Relaxed structures from a DFT study of these cases:
- bis(ethylcyclopentadienyl)ruthenium adsorbed on a full inhibitor layer of butanethiol (bound by BuSH → C4H9* + S* + ½ H2; 2.7 per nm²) on bare W(110)
- the reaction Ru(EtCp)2 → C14H17Ru* + H* (by C-H scission; Ru(EtCp)2 = bis(ethylcyclopentadienyl)ruthenium) at a full inhibitor layer of butanethiol (bound by BuSH → C4H9* + S* + ½ H2; 2.7 per nm²) on bare W(110)
- the reaction [S]* + Ru(EtCp)2 → EtCp* + [S]Ru(EtCp)* (Ru(EtCp)2 = bis(ethylcyclopentadienyl)ruthenium) at a full inhibitor layer of butanethiol (bound by BuSH → C4H9* + S* + ½ H2; 2.7 per nm²) on bare W(110)
- the reaction Ru(EtCp)2 → Ru(EtCp)* + EtCp* (Ru(EtCp)2 = bis(ethylcyclopentadienyl)ruthenium) at a full inhibitor layer of butanethiol (bound by BuSH → C4H9* + S* + ½ H2; 2.7 per nm²) on bare W(110)
- bis(ethylcyclopentadienyl)ruthenium adsorbed on a full inhibitor layer of butanethiol (bound by BuSH → C4H9* + S* + ½ H2; 2.7 per nm²), less one molecule per cell, on bare W(110)
- the reaction Ru(EtCp)2 → C14H17Ru* + H* (by C-H scission; Ru(EtCp)2 = bis(ethylcyclopentadienyl)ruthenium) at a full inhibitor layer of butanethiol (bound by BuSH → C4H9* + S* + ½ H2; 2.7 per nm²), less one molecule per cell, on bare W(110)

They can include metastable forms and reference structures, such as a clean host or a free molecule. Learned potentials proposed many of the starting structures, and made any amorphous part.

A slab (C12H27S3W84), relaxed in r2SCAN+rVV10 with the first 42 atoms held:
126
Lattice="12.9382 0 0 -5.9863 11.47 0 0 0 25" pbc="T T F"
W 3.862 0.273 6
W 11.586 0.819 6
W 6.373 1.365 6
W 1.159 1.912 6
W 8.883 2.458 6
W 3.669 3.004 6
W -1.545 3.55 6
W 6.179 4.096 6
W 0.965 4.643 6
W 8.69 5.189 6
W 3.476 5.735 6
W -1.738 6.281 6
W 5.986 6.827 6
W 0.772 7.374 6
W 8.497 7.92 6
W 3.283 8.466 6
W -1.931 9.012 6
W 5.793 9.558 6
W 0.579 10.104 6
W -4.635 10.651 6
W 3.09 11.197 6
W 0 0 8.235
W 7.724 0.546 8.235
W 2.51 1.092 8.235
W 10.235 1.639 8.235
W 5.021 2.185 8.235
W -0.193 2.731 8.235
W 7.531 3.277 8.235
W 2.317 3.823 8.235
W 10.042 4.37 8.235
W 4.828 4.916 8.235
W -0.386 5.462 8.235
W 7.338 6.008 8.235
W 2.124 6.554 8.235
W -3.09 7.101 8.235
W 4.635 7.647 8.235
W -0.579 8.193 8.235
W 7.145 8.739 8.235
W 1.931 9.285 8.235
W -3.283 9.832 8.235
W 4.441 10.378 8.235
W -0.772 10.924 8.235
W -1.544 3.544 10.422
W 5.974 6.841 10.431
W 3.876 0.246 10.452
W 11.588 0.824 10.477
W 6.378 1.374 10.465
W 1.168 1.902 10.476
W 8.877 2.457 10.487
W 3.672 2.993 10.473
W 6.18 4.106 10.482
W 0.973 4.633 10.47
W 8.682 5.201 10.484
W 3.473 5.734 10.482
W -1.747 6.28 10.501
W 0.774 7.366 10.492
W 8.487 7.926 10.482
W 3.274 8.465 10.475
W -1.946 8.99 10.489
W 5.798 9.567 10.471
W 0.579 10.112 10.464
W -4.631 10.658 10.492
W 3.094 11.203 10.481
W 2.599 1.088 12.63
W 5.064 2.191 12.62
W -0.232 2.763 12.622
W 10.061 4.3 12.614
W 4.813 4.881 12.613
W 4.629 7.676 12.645
W 7.124 8.716 12.632
W 4.457 10.432 12.631
W -0.748 10.926 12.591
W 0.041 0.003 12.693
W 7.761 0.529 12.671
W 10.246 1.635 12.715
W 7.511 3.283 12.685
W 2.35 3.822 12.656
W -0.419 5.451 12.657
W 7.274 6.055 12.652
W 2.136 6.53 12.726
W -3.134 7.086 12.727
W -0.574 8.241 12.664
W 1.913 9.218 12.652
W -3.311 9.823 12.742
C 9.447 0.362 14.413
S 1.368 2.241 14.366
S 8.505 4.873 14.372
S -1.391 6.848 14.424
C 2.968 7.812 14.392
C -5.03 9.982 14.396
H 10.571 2.297 14.619
H 8.36 0.212 14.693
H 1.729 5.958 14.655
H 4.06 7.945 14.67
H 2.51 8.806 14.689
H -2.757 9.947 14.666
H -5.667 10.873 14.692
H 3.94 10.854 14.717
H 7.287 9.121 14.767
C 10.024 1.496 15.249
C -3.757 10.046 15.24
C 2.374 6.711 15.257
H 3.175 6.072 15.635
H 9.207 2.083 15.676
H -3.653 11.052 15.656
H 11.85 0.54 15.815
H 0.691 7.838 15.949
H -3.775 7.997 15.88
C 11.045 1.1 16.304
H -0.851 2.995 16.306
C -3.676 8.987 16.335
H 0.238 5.403 16.444
C 1.459 7.188 16.376
H -1.516 8.95 16.469
H 10.567 0.417 17.014
C 11.613 2.317 17.02
H -4.537 9.124 16.999
C 0.821 6.027 17.125
H 2.057 7.803 17.059
C -2.379 9.087 17.125
H 10.826 2.87 17.536
H 1.579 5.395 17.594
H -2.286 10.064 17.604
H -0.572 2.03 17.756
H 0.148 6.385 17.906
H -2.333 8.322 17.901
